Relaxed structures: P-4m2 InGaP2(100) [zincblende (110)] on I4/mmm BaO2(001)

2 cells of InGaP2(100) on 3 of BaO2(001), with [010] along [100]; the film is strained by −0.4% and −4.9% in the plane and +1.4% along its normal. The learned potential PET-MAD placed the film on the substrate, for up to three pairs of terminations. DFT then relaxed up to 6 Å on each side of the interface, with the rest of the substrate held and the rest of the film rigid, and the same atoms of each slab alone.

The interface (18 Ba, 12 Ga, 12 In, 36 O and 24 P atoms), relaxed in r2SCAN+rVV10:
102
Lattice="3.7904 0 0 0 11.3711 0 0 0 57.6" pbc="T T F"
O 3.787 3.781 7.035
O 3.787 7.572 7.035
O 3.787 11.362 7.035
Ba 1.89 1.882 7.794
Ba 1.89 5.672 7.794
Ba 1.89 9.462 7.794
O 3.784 3.783 8.529
O 3.784 7.573 8.529
O 3.784 11.364 8.529
O 1.892 1.897 10.432
O 1.892 5.687 10.432
O 1.892 9.477 10.432
Ba 3.787 3.784 11.174
Ba 3.787 7.574 11.174
Ba 3.787 11.365 11.174
O 1.895 1.895 11.911
O 1.895 5.686 11.911
O 1.895 9.476 11.911
O 0 0 13.827
O 0 3.79 13.827
O 0 7.581 13.827
Ba 1.895 1.895 14.572
Ba 1.895 5.686 14.572
Ba 1.895 9.476 14.572
O 0 0 15.317
O 0 3.79 15.317
O 0 7.581 15.317
O 1.895 1.895 17.234
O 1.895 5.686 17.234
O 1.895 9.476 17.234
Ba 0 0 17.979
Ba 0 3.79 17.979
Ba 0 7.581 17.979
O 1.895 1.895 18.724
O 1.895 5.686 18.724
O 1.895 9.476 18.724
O 0 0 20.64
O 0 3.79 20.64
O 0 7.581 20.64
Ba 1.895 5.667 21.338
Ba 1.895 1.889 21.39
Ba 1.895 9.486 21.386
O 0 3.865 22.127
O 0 7.511 22.127
O 0.001 11.342 22.112
O 1.897 1.86 23.92
O 1.896 9.504 23.999
Ba 0.002 0.028 24.742
O 1.896 5.764 24.827
Ba 0.001 7.749 24.837
Ba 0.002 3.665 24.923
O 1.897 1.791 25.397
O 1.896 9.537 25.486
O 1.897 5.026 26.129
P 0.002 1.86 27.925
P 0.002 7.626 28.003
In 1.898 6.045 28.104
In 1.898 0.411 28.477
Ga 0.003 2.958 30.039
P 1.898 4.325 29.966
Ga 0.003 8.597 30.103
P 1.898 9.964 30.134
In 1.898 0.128 32.133
P 0.003 1.744 32.092
In 1.898 5.751 32.059
P 0.003 7.372 32.123
Ga 0.002 2.955 34.122
P 1.898 4.3 34.124
Ga 0.002 8.64 34.122
P 1.898 9.986 34.124
In 1.898 0.101 36.143
P 0.004 1.712 36.143
In 1.898 5.786 36.143
P 0.004 7.398 36.143
Ga 0.002 2.955 38.162
P 1.898 4.3 38.164
Ga 0.002 8.64 38.162
P 1.898 9.986 38.164
In 1.898 0.101 40.184
P 0.004 1.712 40.183
In 1.898 5.786 40.184
P 0.004 7.398 40.183
Ga 0.002 2.955 42.202
P 1.898 4.3 42.205
Ga 0.002 8.64 42.202
P 1.898 9.986 42.205
In 1.898 0.101 44.224
P 0.004 1.712 44.224
In 1.898 5.786 44.224
P 0.004 7.398 44.224
Ga 0.006 2.982 46.201
Ga 0.006 8.667 46.201
P 1.901 4.339 46.28
P 1.901 10.025 46.28
P 0.009 1.698 48.191
P 0.009 7.384 48.191
In 1.906 0.086 48.4
In 1.906 5.772 48.4
Ga 0.003 3.325 49.839
Ga 0.003 9.011 49.839
P 1.899 4.409 50.574
P 1.899 10.095 50.574

The strained slab of P-4m2 InGaP2(100) [zincblende (110)] alone (12 Ga, 12 In and 24 P atoms), relaxed in r2SCAN+rVV10:
48
Lattice="3.7904 0 0 0 11.3711 0 0 0 35.84" pbc="T T F"
P 3.789 1.909 6.569
P 3.789 7.595 6.569
In 1.894 0.469 7.148
In 1.894 6.155 7.148
Ga 0.001 2.912 8.716
Ga 0.001 8.597 8.716
P 1.896 4.28 8.769
P 1.896 9.966 8.769
In 1.896 0.082 10.814
P 0 1.702 10.786
In 1.895 5.768 10.814
P 0 7.388 10.786
Ga 3.789 2.926 12.817
P 1.894 4.272 12.819
Ga 3.789 8.611 12.817
P 1.894 9.957 12.819
In 1.894 0.072 14.839
P 0 1.684 14.838
In 1.894 5.758 14.839
P 0 7.369 14.838
Ga 3.789 2.926 16.857
P 1.894 4.272 16.86
Ga 3.789 8.611 16.857
P 1.894 9.957 16.86
In 1.894 0.072 18.879
P 0 1.684 18.879
In 1.894 5.758 18.879
P 0 7.369 18.879
Ga 3.789 2.926 20.898
P 1.894 4.272 20.9
Ga 3.789 8.611 20.898
P 1.894 9.957 20.9
In 1.894 0.072 22.919
P 0 1.684 22.919
In 1.894 5.758 22.919
P 0 7.369 22.919
Ga 0.002 2.953 24.897
Ga 0.002 8.639 24.897
P 1.897 4.311 24.976
P 1.897 9.996 24.976
P 0.005 1.67 26.887
P 0.005 7.355 26.887
In 1.902 0.058 27.095
In 1.902 5.744 27.095
Ga 3.79 3.297 28.534
Ga 3.79 8.982 28.534
P 1.895 4.381 29.27
P 1.895 10.066 29.27

The interface (18 Ba, 12 Ga, 12 In, 36 O and 24 P atoms), relaxed in r2SCAN+rVV10:
102
Lattice="3.7904 0 0 0 11.3711 0 0 0 57.6" pbc="T T F"
O 3.787 3.781 6.925
O 3.787 7.572 6.925
O 3.787 11.362 6.925
Ba 1.89 1.882 7.683
Ba 1.89 5.672 7.683
Ba 1.89 9.462 7.683
O 3.784 3.783 8.418
O 3.784 7.573 8.418
O 3.784 11.364 8.418
O 1.892 1.897 10.321
O 1.892 5.687 10.321
O 1.892 9.477 10.321
Ba 3.787 3.784 11.063
Ba 3.787 7.574 11.063
Ba 3.787 11.365 11.063
O 1.895 1.895 11.8
O 1.895 5.686 11.8
O 1.895 9.476 11.8
O 0 0 13.717
O 0 3.79 13.717
O 0 7.581 13.717
Ba 1.895 1.895 14.462
Ba 1.895 5.686 14.462
Ba 1.895 9.476 14.462
O 0 0 15.207
O 0 3.79 15.207
O 0 7.581 15.207
O 1.895 1.895 17.123
O 1.895 5.686 17.123
O 1.895 9.476 17.123
Ba 0 0 17.868
Ba 0 3.79 17.868
Ba 0 7.581 17.868
O 1.895 1.895 18.613
O 1.895 5.686 18.613
O 1.895 9.476 18.613
O 0 0 20.53
O 0 3.79 20.53
O 0 7.581 20.53
Ba 1.896 1.894 21.276
Ba 1.896 5.687 21.271
Ba 1.896 9.479 21.262
O 0.001 0.01 22.011
O 0.001 3.792 22.011
O 0.001 7.574 22.008
O 1.898 9.495 23.895
O 1.898 1.859 23.98
O 1.897 5.711 23.972
Ba 0.002 7.594 24.635
Ba 0.002 3.809 24.671
Ba 0.002 11.355 24.667
O 1.897 9.474 25.38
O 1.895 1.907 25.47
O 1.897 5.704 25.463
P 0.013 3.075 27.948
P 0.012 8.798 27.93
Ga 1.908 1.973 28.625
Ga 1.907 7.689 28.638
In 0.013 4.436 30.103
In 0.013 10.116 30.113
P 1.908 0.36 30.299
P 1.908 6.052 30.291
P 0.013 3.01 32.22
P 0.013 8.69 32.224
Ga 1.908 1.647 32.296
Ga 1.908 7.326 32.292
P 1.908 0.384 34.283
In 0.012 4.458 34.284
P 1.908 6.07 34.283
In 0.012 10.143 34.284
Ga 1.906 1.626 36.303
P 0.012 2.972 36.305
Ga 1.906 7.312 36.303
P 0.012 8.657 36.305
P 1.908 0.384 38.324
In 0.012 4.458 38.324
P 1.908 6.07 38.324
In 0.012 10.143 38.324
Ga 1.906 1.626 40.343
P 0.012 2.972 40.345
Ga 1.906 7.312 40.343
P 0.012 8.657 40.345
P 1.908 0.384 42.364
In 0.012 4.458 42.365
P 1.908 6.07 42.364
In 0.012 10.143 42.365
Ga 1.906 1.626 44.383
P 0.012 2.972 44.386
Ga 1.906 7.312 44.383
P 0.012 8.657 44.386
P 1.91 0.408 46.414
In 0.015 4.474 46.376
P 1.91 6.093 46.414
In 0.015 10.159 46.376
P 0.018 2.992 48.424
P 0.018 8.677 48.424
Ga 1.914 1.63 48.476
Ga 1.914 7.316 48.476
In 0.012 4.864 50.04
In 0.012 10.55 50.04
P 1.909 0.612 50.632
P 1.909 6.298 50.632

The strained slab of P-4m2 InGaP2(100) [zincblende (110)] alone (12 Ga, 12 In and 24 P atoms), relaxed in r2SCAN+rVV10:
48
Lattice="3.7904 0 0 0 11.3711 0 0 0 35.84" pbc="T T F"
P 0.012 3.099 6.552
P 0.012 8.785 6.552
Ga 1.907 2.024 7.312
Ga 1.907 7.71 7.312
In 0.013 4.449 8.728
In 0.013 10.134 8.728
P 1.908 0.376 8.946
P 1.909 6.062 8.946
Ga 1.907 1.661 10.939
P 0.012 3.025 10.852
Ga 1.907 7.347 10.939
P 0.012 8.71 10.852
P 1.907 0.397 12.919
In 0.011 4.471 12.92
P 1.907 6.083 12.919
In 0.011 10.157 12.92
Ga 1.906 1.64 14.938
P 0.011 2.985 14.941
Ga 1.906 7.325 14.938
P 0.011 8.671 14.941
P 1.907 0.397 16.96
In 0.011 4.471 16.96
P 1.907 6.083 16.96
In 0.011 10.157 16.96
Ga 1.906 1.64 18.979
P 0.011 2.985 18.981
Ga 1.906 7.325 18.979
P 0.011 8.671 18.981
P 1.907 0.397 21
In 0.011 4.471 21
P 1.907 6.083 21
In 0.011 10.157 21
Ga 1.906 1.64 23.019
P 0.011 2.985 23.021
Ga 1.906 7.325 23.019
P 0.011 8.671 23.021
P 1.91 0.421 25.05
In 0.014 4.487 25.012
P 1.91 6.107 25.05
In 0.014 10.173 25.012
Ga 1.913 1.644 27.111
P 0.018 3.005 27.06
Ga 1.913 7.329 27.111
P 0.018 8.691 27.06
In 0.011 4.877 28.675
In 0.011 10.563 28.675
P 1.908 0.625 29.268
P 1.908 6.311 29.268
